Relaxed structures: P-4m2 AlInAs2(100) [zincblende (110)] on R-3m Ba3V2O8(0001)

5 cells of AlInAs2(100) on 4 of Ba3V2O8(0001), with [001] along [1-210]; the film is strained by −2.5% and −3.8% in the plane and +2.2% along its normal. The learned potential PET-MAD placed the film on the substrate, for up to three pairs of terminations. DFT then relaxed up to 6 Å on each side of the interface, with the rest of the substrate held and the rest of the film rigid, and the same atoms of each slab alone.

The strained slab of P-4m2 AlInAs2(100) [zincblende (110)] alone (30 Al, 60 As and 30 In atoms), relaxed in r2SCAN+rVV10:
120
Lattice="5.7508 0 0 0 19.9212 0 0 0 38.4" pbc="T T F"
As 4.417 2.333 7.295
As 4.417 6.318 7.295
As 4.417 10.302 7.294
As 4.416 14.286 7.294
As 4.417 18.27 7.294
In 0.093 0.342 7.971
In 0.093 4.326 7.972
In 0.093 8.311 7.971
In 0.093 12.295 7.972
In 0.094 16.278 7.971
Al 3.417 2.333 9.542
Al 3.418 6.317 9.542
Al 3.418 10.302 9.541
Al 3.417 14.286 9.541
Al 3.417 18.27 9.541
As 2.041 0.341 9.635
As 2.042 4.325 9.635
As 2.042 8.309 9.635
As 2.042 12.294 9.635
As 2.041 16.278 9.635
As 4.636 2.335 11.713
As 4.637 6.319 11.713
As 4.636 10.304 11.713
As 4.636 14.288 11.713
As 4.636 18.272 11.713
In 0.525 0.342 11.76
In 0.525 4.326 11.76
In 0.524 8.311 11.76
In 0.524 12.295 11.76
In 0.524 16.279 11.76
As 2.047 0.342 13.844
Al 3.415 2.335 13.846
As 2.047 4.326 13.844
Al 3.415 6.319 13.846
As 2.047 8.31 13.844
Al 3.415 10.303 13.846
As 2.047 12.294 13.844
Al 3.415 14.288 13.846
As 2.047 16.278 13.844
Al 3.415 18.272 13.846
In 0.543 0.346 15.961
As 4.667 2.34 15.962
In 0.543 4.33 15.961
As 4.667 6.324 15.962
In 0.543 8.314 15.961
As 4.667 10.309 15.962
In 0.543 12.298 15.961
As 4.667 14.293 15.962
In 0.543 16.282 15.961
As 4.667 18.277 15.962
As 2.047 0.342 18.077
Al 3.415 2.335 18.079
As 2.047 4.326 18.077
Al 3.415 6.319 18.079
As 2.047 8.31 18.077
Al 3.415 10.303 18.079
As 2.047 12.294 18.077
Al 3.415 14.288 18.079
As 2.047 16.278 18.077
Al 3.415 18.272 18.079
In 0.543 0.346 20.194
As 4.667 2.34 20.195
In 0.543 4.33 20.194
As 4.667 6.324 20.195
In 0.543 8.314 20.194
As 4.667 10.309 20.195
In 0.543 12.298 20.194
As 4.667 14.293 20.195
In 0.543 16.282 20.194
As 4.667 18.277 20.195
As 2.047 0.342 22.31
Al 3.415 2.335 22.312
As 2.047 4.326 22.31
Al 3.415 6.319 22.312
As 2.047 8.31 22.31
Al 3.415 10.303 22.312
As 2.047 12.294 22.31
Al 3.415 14.288 22.312
As 2.047 16.278 22.31
Al 3.415 18.272 22.312
In 0.543 0.346 24.427
As 4.667 2.34 24.429
In 0.543 4.33 24.427
As 4.667 6.324 24.429
In 0.543 8.314 24.427
As 4.667 10.309 24.429
In 0.543 12.298 24.427
As 4.667 14.293 24.429
In 0.543 16.282 24.427
As 4.667 18.277 24.429
Al 3.392 2.341 26.507
Al 3.392 6.325 26.507
Al 3.392 10.31 26.507
Al 3.392 14.294 26.507
Al 3.392 18.278 26.507
As 2.014 0.349 26.579
As 2.014 4.333 26.579
As 2.014 8.318 26.579
As 2.014 12.302 26.579
As 2.014 16.286 26.579
As 4.688 2.337 28.585
As 4.688 6.322 28.585
As 4.688 10.306 28.585
As 4.688 14.29 28.585
As 4.688 18.274 28.585
In 0.583 0.345 28.805
In 0.583 4.329 28.805
In 0.583 8.313 28.805
In 0.583 12.298 28.805
In 0.583 16.282 28.805
Al 2.998 2.343 30.312
Al 2.998 6.327 30.312
Al 2.998 10.311 30.312
Al 2.998 14.295 30.312
Al 2.998 18.279 30.312
As 1.896 0.348 31.106
As 1.896 4.332 31.106
As 1.896 8.317 31.106
As 1.896 12.301 31.106
As 1.896 16.285 31.106

The interface (30 Al, 60 As, 36 Ba, 30 In, 96 O and 24 V atoms), relaxed in r2SCAN+rVV10:
276
Lattice="5.7508 0 0 0 19.9212 0 0 0 60.48" pbc="T T F"
Ba 0.006 -0.002 7.114
Ba 2.881 4.979 7.114
Ba 0.006 9.959 7.114
Ba 2.881 14.939 7.114
O 2.853 0.064 7.562
O 4.268 2.442 7.572
O 1.503 2.477 7.576
O 5.729 5.044 7.562
O 1.392 7.423 7.572
O 4.378 7.457 7.576
O 2.853 10.025 7.562
O 1.503 12.437 7.576
O 4.268 12.403 7.572
O 5.729 15.005 7.562
O 1.392 17.383 7.572
O 4.378 17.418 7.576
V 2.876 1.658 8.163
V 0.001 6.638 8.163
V 2.876 11.618 8.163
V 0.001 16.599 8.163
O 2.874 4.974 9.58
O 5.75 9.954 9.58
O 2.874 14.935 9.58
O 5.75 19.915 9.58
Ba 0.001 3.327 9.653
Ba 2.877 8.307 9.653
Ba 0.001 13.287 9.653
Ba 2.877 18.268 9.653
O 2.877 1.642 9.876
O 0.001 6.622 9.876
O 2.877 11.602 9.876
O 0.001 16.583 9.876
V 0 0 11.291
V 2.875 4.98 11.291
V 0 9.961 11.291
V 2.875 14.941 11.291
O 0 1.615 11.857
O 1.476 4.173 11.857
O 4.274 4.173 11.857
O 2.875 6.596 11.857
O 1.399 9.153 11.857
O 4.352 9.153 11.857
O 0 11.576 11.857
O 1.476 14.133 11.857
O 4.274 14.133 11.857
O 2.875 16.556 11.857
O 1.399 19.113 11.857
O 4.352 19.113 11.857
Ba 2.875 1.66 12.432
Ba 0 6.64 12.432
Ba 2.875 11.621 12.432
Ba 0 16.601 12.432
Ba 0 3.32 14.063
Ba 2.875 8.3 14.063
Ba 0 13.281 14.063
Ba 2.875 18.261 14.063
O 1.399 0.808 14.638
O 4.352 0.808 14.638
O 2.875 3.365 14.638
O 1.476 5.788 14.638
O 4.274 5.788 14.638
O 0 8.345 14.638
O 1.399 10.768 14.638
O 4.352 10.768 14.638
O 2.875 13.325 14.638
O 1.476 15.749 14.638
O 4.274 15.749 14.638
O 0 18.306 14.638
V 0 0 15.221
V 2.875 4.98 15.221
V 0 9.961 15.221
V 2.875 14.941 15.221
O 0 3.32 16.666
O 2.875 8.3 16.666
O 0 13.281 16.666
O 2.875 18.261 16.666
Ba 2.875 1.66 16.795
Ba 0 6.64 16.795
Ba 2.875 11.621 16.795
Ba 0 16.601 16.795
O 0 0 16.924
O 2.875 4.98 16.924
O 0 9.961 16.924
O 2.875 14.941 16.924
V 0 3.32 18.369
V 2.875 8.3 18.369
V 0 13.281 18.369
V 2.875 18.261 18.369
O 1.399 2.512 18.953
O 4.352 2.512 18.953
O 0 4.936 18.953
O 1.476 7.493 18.953
O 4.274 7.493 18.953
O 2.875 9.916 18.953
O 1.399 12.473 18.953
O 4.352 12.473 18.953
O 0 14.896 18.953
O 1.476 17.453 18.953
O 4.274 17.453 18.953
O 2.875 19.877 18.953
Ba 0 0 19.527
Ba 2.875 4.98 19.527
Ba 0 9.961 19.527
Ba 2.875 14.941 19.527
Ba 2.875 1.66 21.158
Ba 0 6.64 21.158
Ba 2.875 11.621 21.158
Ba 0 16.601 21.158
O 0 1.705 21.733
O 1.399 4.128 21.733
O 4.352 4.128 21.733
O 2.875 6.685 21.733
O 1.476 9.108 21.733
O 4.274 9.108 21.733
O 0 11.665 21.733
O 1.399 14.089 21.733
O 4.352 14.089 21.733
O 2.875 16.646 21.733
O 1.476 19.069 21.733
O 4.274 19.069 21.733
V 5.749 3.32 22.299
V 2.876 8.301 22.303
V 5.75 13.28 22.295
V 2.877 18.262 22.308
O 2.734 1.59 23.727
O 2.768 11.553 23.739
O 0.081 6.62 23.762
O 0.128 16.675 23.763
Ba 2.812 5.017 23.94
Ba 0.037 9.959 23.941
Ba 2.83 14.969 23.931
Ba 0.074 19.897 23.933
O 5.747 3.319 24.005
O 2.877 8.285 24.01
O 5.748 13.286 24
O 2.882 18.254 24.019
V 2.86 1.641 25.431
V 2.855 11.613 25.448
V 5.739 6.638 25.473
V 0.037 16.621 25.473
O 4.247 0.801 25.969
O 2.96 3.248 25.985
O 4.273 5.96 26.014
O 4.221 10.761 26.01
O 2.961 13.226 25.987
O 4.334 15.892 25.98
O 1.482 0.906 26.123
O 1.283 5.741 26.134
O 0.088 8.239 26.061
O 1.454 10.898 26.122
O 1.338 15.716 26.103
O 0.095 18.198 26.132
Ba 5.725 13.292 26.449
Ba 5.723 3.277 26.455
Ba 2.86 8.315 26.496
Ba 2.951 18.281 26.517
As 4.656 0.505 29.466
As 4.736 8.461 29.501
As 4.657 16.433 29.478
As 4.614 4.464 29.571
As 4.608 12.46 29.601
Al 0.05 6.439 30.277
Al 0.048 10.479 30.283
Al 0.013 18.432 30.273
Al 5.74 2.472 30.373
Al 5.744 14.462 30.36
In 3.368 0.485 31.798
In 3.394 8.46 31.798
In 3.366 16.45 31.805
In 3.327 4.469 31.875
In 3.316 12.457 31.897
As 1.718 6.487 32.031
As 1.718 10.432 32.035
As 1.704 18.429 32.016
As 1.708 2.461 32.067
As 1.705 14.472 32.063
As 4.77 0.488 34.045
As 4.776 8.462 34.05
As 4.771 16.445 34.047
Al 0.406 2.473 34.143
As 4.791 4.48 34.062
Al 0.42 6.479 34.126
Al 0.418 10.445 34.127
As 4.795 12.449 34.067
Al 0.406 14.459 34.142
Al 0.421 18.428 34.123
In 3.312 0.496 36.213
As 1.685 2.49 36.215
In 3.312 4.48 36.213
As 1.685 6.474 36.215
In 3.312 8.464 36.213
As 1.685 10.459 36.215
In 3.312 12.448 36.213
As 1.685 14.443 36.215
In 3.312 16.433 36.213
As 1.685 18.427 36.215
As 4.817 0.492 38.329
Al 0.434 2.485 38.331
As 4.817 4.476 38.329
Al 0.434 6.47 38.331
As 4.817 8.46 38.329
Al 0.434 10.454 38.331
As 4.817 12.444 38.329
Al 0.434 14.438 38.331
As 4.817 16.429 38.329
Al 0.434 18.422 38.331
In 3.312 0.496 40.446
As 1.685 2.49 40.448
In 3.312 4.48 40.446
As 1.685 6.474 40.448
In 3.312 8.464 40.446
As 1.685 10.459 40.448
In 3.312 12.448 40.446
As 1.685 14.443 40.448
In 3.312 16.433 40.446
As 1.685 18.427 40.448
As 4.817 0.492 42.562
Al 0.434 2.485 42.564
As 4.817 4.476 42.562
Al 0.434 6.47 42.564
As 4.817 8.46 42.562
Al 0.434 10.454 42.564
As 4.817 12.444 42.562
Al 0.434 14.438 42.564
As 4.817 16.429 42.562
Al 0.434 18.422 42.564
In 3.312 0.496 44.679
As 1.685 2.49 44.681
In 3.312 4.48 44.679
As 1.685 6.474 44.681
In 3.312 8.464 44.679
As 1.685 10.459 44.681
In 3.312 12.448 44.679
As 1.685 14.443 44.681
In 3.312 16.433 44.679
As 1.685 18.427 44.681
As 4.817 0.492 46.796
Al 0.434 2.485 46.797
As 4.817 4.476 46.796
Al 0.434 6.47 46.797
As 4.817 8.46 46.796
Al 0.434 10.454 46.797
As 4.817 12.444 46.796
Al 0.434 14.438 46.797
As 4.817 16.429 46.796
Al 0.434 18.422 46.797
In 3.294 0.493 48.88
As 1.655 2.485 48.93
In 3.294 4.477 48.88
As 1.655 6.469 48.93
In 3.294 8.461 48.88
As 1.655 10.454 48.93
In 3.294 12.445 48.88
As 1.655 14.438 48.93
In 3.294 16.43 48.88
As 1.655 18.422 48.93
As 4.81 0.491 51.004
As 4.81 4.475 51.004
As 4.81 8.459 51.004
As 4.81 12.444 51.004
As 4.81 16.428 51.004
Al 0.436 2.483 51.101
Al 0.436 6.468 51.101
Al 0.436 10.452 51.101
Al 0.436 14.436 51.101
Al 0.436 18.42 51.101
In 2.862 0.492 52.668
In 2.862 4.477 52.668
In 2.862 8.461 52.668
In 2.862 12.445 52.668
In 2.862 16.429 52.668
As 1.435 2.484 53.348
As 1.435 6.468 53.348
As 1.435 10.452 53.348
As 1.435 14.436 53.348
As 1.435 18.421 53.348

The strained slab of P-4m2 AlInAs2(100) [zincblende (110)] alone (30 Al, 60 As and 30 In atoms), relaxed in r2SCAN+rVV10:
120
Lattice="5.7508 0 0 0 19.9212 0 0 0 38.4" pbc="T T F"
As 4.657 0.499 7.284
As 4.656 4.484 7.283
As 4.655 8.468 7.283
As 4.656 12.451 7.283
As 4.656 16.435 7.283
Al 0.009 2.492 8.088
Al 0.009 6.476 8.087
Al 0.009 10.459 8.087
Al 0.009 14.443 8.087
Al 0.009 18.427 8.087
In 3.347 0.498 9.587
In 3.347 4.482 9.587
In 3.347 8.467 9.587
In 3.347 12.45 9.587
In 3.347 16.434 9.587
As 1.706 2.49 9.81
As 1.706 6.475 9.81
As 1.706 10.459 9.81
As 1.707 14.442 9.81
As 1.707 18.427 9.81
As 4.774 0.498 11.811
As 4.774 4.483 11.811
As 4.774 8.467 11.81
As 4.774 12.451 11.81
As 4.774 16.435 11.81
Al 0.407 2.491 11.894
Al 0.408 6.475 11.894
Al 0.407 10.459 11.894
Al 0.408 14.443 11.894
Al 0.407 18.427 11.894
In 3.307 0.497 13.972
As 1.68 2.491 13.973
In 3.307 4.481 13.972
As 1.68 6.475 13.973
In 3.307 8.465 13.972
As 1.68 10.46 13.973
In 3.307 12.449 13.972
As 1.68 14.444 13.973
In 3.307 16.434 13.972
As 1.68 18.428 13.973
As 4.811 0.493 16.088
Al 0.428 2.486 16.09
As 4.811 4.477 16.088
Al 0.428 6.471 16.09
As 4.811 8.461 16.088
Al 0.428 10.455 16.09
As 4.811 12.445 16.088
Al 0.428 14.439 16.09
As 4.811 16.43 16.088
Al 0.428 18.423 16.09
In 3.307 0.497 18.205
As 1.68 2.491 18.206
In 3.307 4.481 18.205
As 1.68 6.475 18.206
In 3.307 8.465 18.205
As 1.68 10.46 18.206
In 3.307 12.449 18.205
As 1.68 14.444 18.206
In 3.307 16.434 18.205
As 1.68 18.428 18.206
As 4.811 0.493 20.321
Al 0.428 2.486 20.323
As 4.811 4.477 20.321
Al 0.428 6.471 20.323
As 4.811 8.461 20.321
Al 0.428 10.455 20.323
As 4.811 12.445 20.321
Al 0.428 14.439 20.323
As 4.811 16.43 20.321
Al 0.428 18.423 20.323
In 3.307 0.497 22.438
As 1.68 2.491 22.439
In 3.307 4.481 22.438
As 1.68 6.475 22.439
In 3.307 8.465 22.438
As 1.68 10.46 22.439
In 3.307 12.449 22.438
As 1.68 14.444 22.439
In 3.307 16.434 22.438
As 1.68 18.428 22.439
As 4.811 0.493 24.554
Al 0.428 2.486 24.556
As 4.811 4.477 24.554
Al 0.428 6.471 24.556
As 4.811 8.461 24.554
Al 0.428 10.455 24.556
As 4.811 12.445 24.554
Al 0.428 14.439 24.556
As 4.811 16.43 24.554
Al 0.428 18.423 24.556
In 3.288 0.494 26.638
In 3.288 4.478 26.638
In 3.288 8.462 26.638
In 3.288 12.446 26.638
In 3.288 16.431 26.638
As 1.65 2.486 26.689
As 1.65 6.47 26.689
As 1.65 10.455 26.689
As 1.65 14.439 26.689
As 1.65 18.423 26.689
As 4.805 0.492 28.763
As 4.805 4.476 28.763
As 4.805 8.46 28.763
As 4.805 12.445 28.763
As 4.805 16.429 28.763
Al 0.43 2.484 28.859
Al 0.43 6.469 28.859
Al 0.43 10.453 28.859
Al 0.43 14.437 28.859
Al 0.43 18.421 28.859
In 2.857 0.493 30.426
In 2.857 4.478 30.426
In 2.857 8.462 30.426
In 2.857 12.446 30.426
In 2.857 16.43 30.426
As 1.43 2.485 31.106
As 1.43 6.469 31.106
As 1.43 10.453 31.106
As 1.43 14.437 31.106
As 1.43 18.422 31.106
